Relaxed surfaces of Pt5ZrSi (P4/mmm)

Miller indices refer to the conventional cell with roughly a = 4.0 Å, c = 7.0 Å. A slab's termination, or an adsorbate's site, needn't be the most stable one. Unless it was free, the lattice is the bulk crystal's, which may come from another functional.

A (001) slab (20 Pt, 4 Si and 4 Zr atoms), relaxed in r2SCAN:
28
Lattice="5.6629 0 0 0 5.6629 0 0 0 28.8904" pbc="T T F"
Si 0 0 7.888
Pt 1.466 1.466 8.957
Pt 4.197 1.466 8.957
Pt 1.466 4.197 8.957
Pt 4.197 4.197 8.957
Zr 2.831 0 10.926
Zr 0 2.831 10.926
Pt 0 0 10.977
Pt 2.831 2.831 10.972
Pt 1.414 1.414 12.995
Pt 4.249 1.414 12.995
Pt 1.414 4.249 12.995
Pt 4.249 4.249 12.995
Si 2.831 2.831 14.433
Si 0 0 14.457
Pt 1.417 1.417 15.896
Pt 4.246 1.417 15.896
Pt 1.417 4.246 15.896
Pt 4.246 4.246 15.896
Pt 0 0 17.919
Pt 2.831 2.831 17.914
Zr 2.831 0 17.965
Zr 0 2.831 17.965
Pt 1.365 1.365 19.933
Pt 4.298 1.365 19.933
Pt 1.365 4.298 19.933
Pt 4.298 4.298 19.933
Si 2.831 2.831 21.003

A (001) slab (10 Pt, 2 Si and 2 Zr atoms), relaxed in r2SCAN with the first 7 atoms held:
14
Lattice="4.0042 0 0 0 4.0042 0 0 0 27.438" pbc="T T F"
Pt 0 0 10.973
Zr 2.002 2.002 10.973
Pt 2.002 0 12.993
Pt 0 2.002 12.993
Si 0 0 14.445
Pt 2.002 0 15.898
Pt 0 2.002 15.898
Si 0 0 7.596
Pt 2.002 0 8.911
Pt 0 2.002 8.911
Pt 0 0 17.945
Zr 2.002 2.002 17.977
Pt 2.002 0 19.841
Pt 0 2.002 19.841

A (112) slab (25 Pt, 5 Si and 5 Zr atoms), relaxed in r2SCAN:
35
Lattice="5.6629 0 0 0 8.9612 0 0 0 24.1366" pbc="T T F"
Pt 1.379 2.914 7.525
Pt 4.284 2.914 7.525
Pt 0 5.299 7.631
Si 2.831 0.849 7.72
Zr 2.831 5.334 7.765
Pt 1.432 7.792 7.884
Pt 4.231 7.792 7.884
Pt 1.413 1.099 9.698
Pt 4.25 1.099 9.698
Zr 0 3.586 9.804
Si 0 8.051 9.822
Pt 2.831 3.553 9.894
Pt 1.419 6.027 10.079
Pt 4.244 6.027 10.079
Pt 1.406 8.303 11.873
Pt 4.257 8.303 11.873
Pt 0 1.804 12.068
Zr 2.831 1.804 12.068
Si 2.831 6.285 12.068
Pt 1.406 4.267 12.264
Pt 4.257 4.267 12.264
Pt 1.419 6.542 14.057
Pt 4.244 6.542 14.057
Pt 2.831 0.056 14.243
Zr 0 0.023 14.333
Si 0 4.519 14.315
Pt 1.413 2.51 14.439
Pt 4.25 2.51 14.439
Pt 1.432 4.778 16.252
Pt 4.231 4.778 16.252
Si 2.831 2.759 16.417
Zr 2.831 7.236 16.372
Pt 0 7.271 16.505
Pt 1.379 0.695 16.612
Pt 4.284 0.695 16.612

A (113) slab (60 Pt, 12 Si and 12 Zr atoms), relaxed in r2SCAN:
84
Lattice="5.6629 0 0 0 21.9443 0 0 0 25.7535" pbc="T T F"
Pt 1.5 4.477 7.634
Pt 4.163 4.477 7.634
Pt 1.404 15.321 7.841
Pt 4.258 15.321 7.841
Si 0 2.722 7.86
Pt 2.831 6.695 8.366
Pt 0 17.566 8.375
Zr 0 6.681 8.478
Zr 2.831 17.538 8.556
Pt 1.4 8.994 9.094
Pt 4.263 8.994 9.094
Pt 1.412 19.872 9.125
Pt 4.251 19.872 9.125
Si 0 10.979 9.301
Si 2.831 21.796 9.299
Pt 1.461 1.902 9.469
Pt 4.202 1.902 9.469
Pt 1.442 12.954 9.496
Pt 4.22 12.954 9.496
Pt 0 4.333 10.121
Zr 2.831 4.423 10.056
Zr 0 15.338 10.119
Pt 2.831 15.276 10.207
Pt 1.413 6.75 10.863
Pt 4.25 6.75 10.863
Pt 1.413 17.705 10.947
Pt 4.25 17.705 10.947
Si 2.831 8.802 11.042
Si 0 19.733 11.112
Pt 1.413 10.806 11.312
Pt 4.25 10.806 11.312
Pt 1.415 21.757 11.335
Pt 4.248 21.757 11.335
Pt 2.831 2.191 11.93
Zr 0 2.177 11.968
Zr 2.831 13.145 11.959
Pt 0 13.154 11.969
Pt 1.42 4.556 12.603
Pt 4.243 4.556 12.603
Pt 1.409 15.523 12.681
Pt 4.254 15.523 12.681
Si 0 6.604 12.849
Si 2.831 17.557 12.905
Pt 1.422 8.637 13.072
Pt 4.24 8.637 13.072
Pt 1.411 19.605 13.15
Pt 4.252 19.605 13.15
Pt 0 0.025 13.824
Zr 2.831 0.04 13.786
Zr 0 11.016 13.794
Pt 2.831 11.006 13.784
Pt 1.417 2.404 14.419
Pt 4.246 2.404 14.419
Pt 1.418 13.355 14.441
Pt 4.245 13.355 14.441
Si 2.831 4.428 14.642
Si 0 15.359 14.711
Pt 1.418 6.456 14.807
Pt 4.244 6.456 14.807
Pt 1.419 17.411 14.89
Pt 4.244 17.411 14.89
Pt 0 8.885 15.546
Zr 2.831 8.823 15.635
Pt 2.831 19.828 15.633
Zr 0 19.738 15.698
Pt 1.371 0.315 16.284
Pt 4.292 0.315 16.284
Pt 1.389 11.207 16.257
Pt 4.274 11.207 16.257
Si 0 2.365 16.455
Si 2.831 13.182 16.453
Pt 1.42 4.289 16.629
Pt 4.243 4.289 16.629
Pt 1.432 15.166 16.659
Pt 4.231 15.166 16.659
Zr 0 6.622 17.198
Zr 2.831 17.48 17.275
Pt 2.831 6.595 17.378
Pt 0 17.466 17.388
Pt 1.427 8.839 17.912
Pt 4.236 8.839 17.912
Si 2.831 21.439 17.894
Pt 1.332 19.684 18.119
Pt 4.331 19.684 18.119

A (111) slab (40 Pt, 8 Si and 8 Zr atoms), relaxed in r2SCAN:
56
Lattice="5.6629 0 0 0 15.0003 0 0 0 25.4876" pbc="T T F"
Si 0 2.987 7.748
Pt 1.44 1.251 8.307
Pt 4.223 1.251 8.307
Pt 1.451 8.807 8.458
Pt 4.212 8.807 8.458
Pt 0 6.452 8.794
Pt 2.831 13.841 8.771
Zr 2.831 6.511 8.944
Zr 0 13.89 8.878
Pt 1.423 4.08 9.269
Pt 4.24 4.08 9.269
Pt 1.465 11.54 9.308
Pt 4.198 11.54 9.308
Si 2.831 2.173 10.074
Si 0 9.738 10.141
Pt 1.417 0.254 10.885
Pt 4.246 0.254 10.885
Pt 1.415 7.783 10.987
Pt 4.248 7.783 10.987
Zr 2.831 12.835 11.337
Zr 0 5.381 11.351
Pt 0 12.834 11.414
Pt 2.831 5.365 11.453
Pt 1.426 2.965 11.939
Pt 4.237 2.965 11.939
Pt 1.412 10.462 12.013
Pt 4.251 10.462 12.013
Si 0 1.071 12.688
Si 2.831 8.585 12.799
Pt 1.406 6.691 13.549
Pt 4.257 6.691 13.549
Pt 1.419 14.194 13.475
Pt 4.244 14.194 13.475
Pt 0 4.291 14.035
Zr 2.831 4.275 14.137
Pt 2.831 11.822 14.073
Zr 0 11.821 14.15
Pt 1.416 1.872 14.5
Pt 4.246 1.872 14.5
Pt 1.414 9.402 14.603
Pt 4.249 9.402 14.603
Si 2.831 14.919 15.346
Si 0 7.483 15.414
Pt 1.408 5.576 16.219
Pt 4.254 5.576 16.219
Pt 1.367 13.116 16.18
Pt 4.296 13.116 16.18
Zr 0 3.144 16.544
Zr 2.831 10.767 16.61
Pt 2.831 3.204 16.694
Pt 0 10.815 16.717
Pt 1.381 0.849 17.03
Pt 4.282 0.849 17.03
Pt 1.392 8.405 17.18
Pt 4.271 8.405 17.18
Si 2.831 6.669 17.739
